Relaxed structures: P4/mmm TiAl(101) on R-3 Zn2SiO4(21-31)

9 cells of TiAl(101) on 1 of Zn2SiO4(21-31), with [010] along [1-10-1]; the film is strained by +3.6% and −1.8% in the plane and −0.4% along its normal. The learned potential PET-MAD placed the film on the substrate, for up to three pairs of terminations. DFT then relaxed up to 6 Å on each side of the interface, with the rest of the substrate held and the rest of the film rigid, and the same atoms of each slab alone.

The interface (45 Al, 120 O, 30 Si, 45 Ti and 60 Zn atoms), relaxed in r2SCAN+rVV10:
300
Lattice="8.6096 0 0 0.6978 14.738 0 0 0 44.8" pbc="T T F"
O 7.141 8.375 7.074
O 7.817 0.298 7.156
Zn 0.173 2.161 7.409
O 1.213 3.754 7.356
O 4.536 7.956 7.441
O 1.685 13.054 7.48
Zn 6.033 0.001 7.585
Zn 7.267 10.04 7.643
O 5.34 13.546 7.619
Zn 2.918 7.164 7.771
O 7.08 3.221 7.889
O 1.406 8.215 7.904
Zn 7.737 5.022 8.086
Si 5.985 7.808 8.06
Si 0.967 14.278 8.2
Zn 2.54 11.674 8.281
O 6.977 11.639 8.408
O 3.179 5.382 8.497
O 6.326 6.253 8.476
O 1.166 0.851 8.566
Si 1.848 4.433 8.686
Si 5.53 12.406 8.716
O 4.32 11.287 8.761
O 5.834 1.226 9.101
O 0.617 5.411 9.177
O 1.19 10.537 9.151
Si 6.517 2.674 9.326
Si 1.399 8.905 9.341
O 6.031 8.813 9.434
Zn 4.874 5.455 9.516
O 8.85 13.689 9.594
O 2.215 3.345 9.847
Zn 8.43 11.81 9.753
O 5.386 3.646 9.981
Zn 4.411 9.733 10.005
O 2.852 8.619 10.076
Zn 0.981 1.905 10.172
O 5.676 13.022 10.228
O 7.785 2.652 10.364
O 8.885 8.294 10.359
Zn 5.361 0.136 10.617
Zn 8.832 6.402 10.768
Zn 3.809 2.963 10.877
Zn 7.222 9.054 10.973
O 4.868 6.451 11.223
O 7.708 10.918 11.318
O 3.837 1.081 11.353
Zn 3.158 7.333 11.489
Zn 9.055 14.152 11.515
O 1.235 0.616 11.575
O 7.311 5.6 11.668
O 1.815 5.985 11.804
O 4.378 10.481 11.886
Zn 5.048 12.319 11.924
O 6.723 0.327 11.97
Zn 7.657 3.726 11.988
Si 2.686 0.438 12.288
Si 6.092 6.483 12.309
O 3.446 3.97 12.493
O 6.654 7.997 12.514
O 3.657 13.584 12.562
O 9.205 12.607 12.75
Si 2.067 4.767 12.844
Si 7.938 11.569 12.803
O 0.8 3.728 12.896
O 6.348 2.752 13.084
O 3.352 8.339 13.132
O 6.559 12.365 13.154
Si 3.913 9.853 13.337
Si 6.622 1.16 13.359
O 2.548 1.247 13.697
Zn 4.952 3.995 13.721
O 5.649 5.825 13.743
Zn 2.351 12.616 13.654
O 8.212 10.373 13.873
O 2.724 10.751 14.015
O 8.049 0.97 14.139
Zn 0.921 2.216 14.134
Zn 6.873 8.998 14.175
O 5.447 0.521 14.287
O 2.291 5.443 14.318
O 5.16 9.877 14.389
Zn 2.771 7.289 14.661
Zn 6.183 13.375 14.764
Zn 1.185 10.063 14.972
Zn 3.899 1.411 15.075
O 2.209 13.561 15.347
O 4.38 3.257 15.418
O 1.223 8.179 15.448
Zn 5.749 6.484 15.602
O 7.231 7.731 15.597
Zn 9.105 14.44 15.561
O 4.644 12.688 15.721
O 7.766 13.065 15.863
O 1.022 2.876 15.993
Zn 1.718 4.705 16.014
O 4.122 7.454 16.039
Zn 5.017 10.822 16.082
Si 8.658 7.54 16.377
Si 3.455 13.586 16.398
O 3.319 0.361 16.604
O 0.809 11.073 16.582
O 0.322 5.948 16.652
O 5.87 4.972 16.839
Si 4.603 3.934 16.892
Si 8.039 11.869 16.933
O 6.773 10.831 16.986
O 8.626 0.704 17.221
O 3.224 4.73 17.243
O 3.711 9.855 17.173
Si 0.578 2.217 17.427
Si 3.984 8.263 17.448
Zn 7.626 4.981 17.743
O 8.52 8.349 17.786
Zn 2.315 11.098 17.811
O 3.011 12.927 17.832
O 4.877 2.738 17.962
O 7.998 3.115 18.104
O 5.411 8.072 18.228
Zn 6.893 9.319 18.223
Zn 3.538 1.363 18.264
O 2.81 7.624 18.377
O 8.263 12.546 18.407
O 1.824 2.242 18.478
Zn 8.743 14.392 18.75
Zn 2.848 5.74 18.853
Zn 6.459 2.428 19.061
Zn 1.262 8.514 19.164
O 7.483 5.926 19.436
O 6.497 0.544 19.538
O 1.742 10.36 19.507
Zn 5.77 6.805 19.65
O 3.896 0.096 19.686
Zn 3.112 13.587 19.691
O 1.309 5.053 19.81
O 4.431 5.43 19.952
O 6.994 9.979 20.082
Zn 7.691 11.808 20.104
O 1.485 14.556 20.128
Zn 1.682 3.187 20.171
Si 8.729 5.95 20.488
Si 6.021 14.643 20.466
O 6.083 3.438 20.671
O 0.681 7.464 20.693
O 6.295 13.051 20.741
O 3.233 12.075 20.928
Si 4.704 4.234 21.022
Si 1.966 11.036 20.981
O 3.438 3.196 21.075
O 0.376 2.219 21.262
O 5.989 7.807 21.31
O 0.587 11.833 21.332
Si 0.645 0.628 21.532
Si 6.548 9.321 21.515
Zn 4.996 12.065 21.835
O 5.185 0.697 21.883
Zn 7.588 3.455 21.926
O 8.286 5.286 21.916
O 2.274 9.846 22.056
O 5.347 10.202 22.198
O 2.085 0.421 22.276
Zn 3.551 1.666 22.254
Zn 0.917 8.488 22.364
O 4.901 4.96 22.468
O 7.807 9.371 22.546
O 8.782 14.724 22.464
Zn 5.335 6.802 22.839
Zn 8.824 12.843 22.941
Zn 3.833 9.542 23.243
Zn 6.531 0.854 23.261
O 7.07 2.666 23.634
O 4.89 12.975 23.558
Zn 3.191 13.873 23.646
Zn 8.39 5.998 23.757
O 1.242 7.265 23.838
O 3.827 7.65 23.798
O 1.856 12.511 23.939
O 3.579 2.456 24.038
O 7.336 12.206 24.007
Zn 4.211 4.261 24.111
O 6.756 6.985 24.139
Zn 7.621 10.319 24.236
Si 2.621 6.982 24.679
Si 6.092 13.046 24.655
O 6.623 14.59 24.816
O 8.529 4.47 24.927
O 2.829 5.376 24.919
O 3.467 10.546 24.86
Si 7.228 3.5 25.031
O 0.829 10.296 25.027
Si 2.075 11.361 25.071
O 2.748 0.27 25.217
O 5.854 4.37 25.18
O 6.215 9.387 25.191
Si 3.244 1.796 25.478
Si 6.537 7.819 25.506
O 5.631 12.412 26.1
Zn 1.452 4.529 26.209
O 2.405 7.622 26.178
O 7.439 2.463 26.285
O 2.067 2.579 26.298
Zn 4.838 10.358 26.273
O 4.564 1.967 26.436
O 5.324 7.225 26.42
O 7.922 7.673 26.374
Zn 0.881 8.961 26.422
Zn 6.241 0.767 26.465
O 2.171 12.171 26.495
Zn 5.157 5.172 26.744
Zn 2.575 14.254 26.717
Ti 2.364 7.412 28.142
Ti 5.477 12.354 28.055
Ti 7.714 2.454 28.225
Ti 4.813 2.417 28.333
Ti 1.952 2.477 28.266
Ti 8.068 7.44 28.326
Ti 5.198 7.355 28.366
Ti 2.54 12.265 28.4
Al 0.769 4.943 28.606
Al 3.966 9.84 28.601
Al 6.762 9.905 28.628
Ti 8.29 12.279 28.594
Al 3.596 4.886 28.65
Al 1.033 9.815 28.713
Al 1.168 14.735 28.686
Al 4.062 14.681 28.732
Al 6.986 14.674 28.723
Al 6.584 4.903 28.751
Al 0.694 1.603 30.775
Al 3.543 1.597 30.785
Al 6.43 1.613 30.781
Al 0.959 6.535 30.752
Al 3.806 6.507 30.767
Al 6.695 6.525 30.802
Ti 2.525 8.958 30.819
Al 1.176 11.423 30.829
Al 4.057 11.429 30.76
Al 6.875 11.431 30.812
Ti 2.247 4.024 30.851
Ti 5.114 4.039 30.897
Ti 8.016 4.03 30.86
Ti 5.363 8.948 30.866
Ti 8.21 8.988 30.867
Ti 8.425 13.847 30.892
Ti 2.673 13.852 30.934
Ti 5.547 13.858 30.855
Ti 2.145 0.755 33.123
Ti 5.015 0.755 33.123
Ti 7.885 0.755 33.123
Al 0.826 3.211 33.123
Al 3.696 3.211 33.123
Al 6.566 3.211 33.123
Ti 2.377 5.667 33.123
Ti 5.247 5.667 33.123
Ti 8.117 5.667 33.123
Al 1.059 8.124 33.123
Al 3.929 8.124 33.123
Al 6.799 8.124 33.123
Ti 2.61 10.58 33.123
Ti 5.48 10.58 33.123
Ti 8.35 10.58 33.123
Al 1.291 13.036 33.123
Al 4.161 13.036 33.123
Al 7.031 13.036 33.123
Ti 2.271 2.366 35.401
Ti 5.141 2.366 35.401
Ti 8.011 2.366 35.401
Al 0.965 4.821 35.423
Al 3.835 4.821 35.423
Al 6.705 4.821 35.423
Ti 2.504 7.279 35.401
Ti 5.374 7.279 35.401
Ti 8.244 7.279 35.401
Al 1.197 9.734 35.423
Al 4.067 9.734 35.423
Al 6.937 9.734 35.423
Ti 2.737 12.191 35.401
Ti 5.607 12.191 35.401
Ti 8.476 12.191 35.401
Al 1.43 14.646 35.423
Al 4.3 14.646 35.423
Al 7.17 14.646 35.423
Ti 2.437 3.966 37.656
Ti 5.307 3.966 37.656
Ti 8.177 3.966 37.656
Ti 2.67 8.879 37.656
Ti 5.54 8.879 37.656
Ti 8.409 8.879 37.656
Ti 2.902 13.792 37.656
Ti 5.772 13.792 37.656
Ti 8.642 13.792 37.656
Al 0.86 1.488 37.774
Al 3.73 1.488 37.774
Al 6.6 1.488 37.774
Al 1.093 6.401 37.774
Al 3.963 6.401 37.774
Al 6.832 6.401 37.774
Al 1.325 11.313 37.774
Al 4.195 11.313 37.774
Al 7.065 11.313 37.774

The strained slab of P4/mmm TiAl(101) alone (45 Al and 45 Ti atoms), relaxed in r2SCAN+rVV10:
90
Lattice="8.6096 0 0 0.6978 14.738 0 0 0 22.4" pbc="T T F"
Al 0.56 0.082 6.555
Al 3.43 0.082 6.555
Al 6.3 0.082 6.555
Al 0.792 4.994 6.555
Al 3.662 4.995 6.555
Al 6.532 4.994 6.555
Al 1.025 9.907 6.555
Al 3.895 9.907 6.555
Al 6.765 9.907 6.555
Ti 2.085 2.509 6.67
Ti 4.955 2.509 6.67
Ti 7.824 2.509 6.67
Ti 2.316 7.421 6.671
Ti 5.187 7.422 6.67
Ti 8.057 7.422 6.67
Ti 2.549 12.334 6.67
Ti 5.42 12.335 6.671
Ti 8.29 12.334 6.67
Al 0.681 1.646 8.895
Al 3.55 1.646 8.895
Al 6.42 1.646 8.895
Ti 2.238 4.108 8.906
Ti 5.108 4.108 8.906
Ti 7.978 4.108 8.906
Al 0.913 6.559 8.895
Al 3.783 6.559 8.895
Al 6.653 6.559 8.895
Ti 2.471 9.021 8.906
Ti 5.341 9.021 8.906
Ti 8.21 9.021 8.906
Al 1.146 11.471 8.895
Al 4.016 11.471 8.895
Al 6.886 11.471 8.895
Ti 2.703 13.933 8.906
Ti 5.573 13.933 8.906
Ti 8.443 13.933 8.906
Ti 2.135 0.791 11.197
Ti 5.005 0.791 11.197
Ti 7.874 0.791 11.197
Al 0.816 3.248 11.197
Al 3.686 3.248 11.197
Al 6.556 3.248 11.197
Ti 2.367 5.704 11.197
Ti 5.237 5.704 11.197
Ti 8.107 5.704 11.197
Al 1.049 8.16 11.197
Al 3.918 8.16 11.197
Al 6.788 8.16 11.197
Ti 2.6 10.617 11.197
Ti 5.47 10.617 11.197
Ti 8.34 10.617 11.197
Al 1.281 13.073 11.197
Al 4.151 13.073 11.197
Al 7.021 13.073 11.197
Ti 2.261 2.402 13.475
Ti 5.131 2.402 13.475
Ti 8.001 2.402 13.475
Al 0.955 4.857 13.497
Al 3.824 4.857 13.497
Al 6.694 4.857 13.497
Ti 2.494 7.315 13.475
Ti 5.364 7.315 13.475
Ti 8.234 7.315 13.475
Al 1.187 9.77 13.497
Al 4.057 9.77 13.497
Al 6.927 9.77 13.497
Ti 2.727 12.228 13.475
Ti 5.596 12.228 13.475
Ti 8.466 12.228 13.475
Al 1.42 14.683 13.497
Al 4.29 14.683 13.497
Al 7.16 14.683 13.497
Ti 2.427 4.003 15.73
Ti 5.297 4.003 15.73
Ti 8.167 4.003 15.73
Ti 2.66 8.916 15.73
Ti 5.529 8.916 15.73
Ti 8.399 8.916 15.73
Ti 2.892 13.828 15.73
Ti 5.762 13.828 15.73
Ti 8.632 13.828 15.73
Al 0.85 1.524 15.848
Al 3.72 1.524 15.848
Al 6.59 1.524 15.848
Al 1.083 6.437 15.848
Al 3.953 6.437 15.848
Al 6.822 6.437 15.848
Al 1.315 11.35 15.848
Al 4.185 11.35 15.848
Al 7.055 11.35 15.848
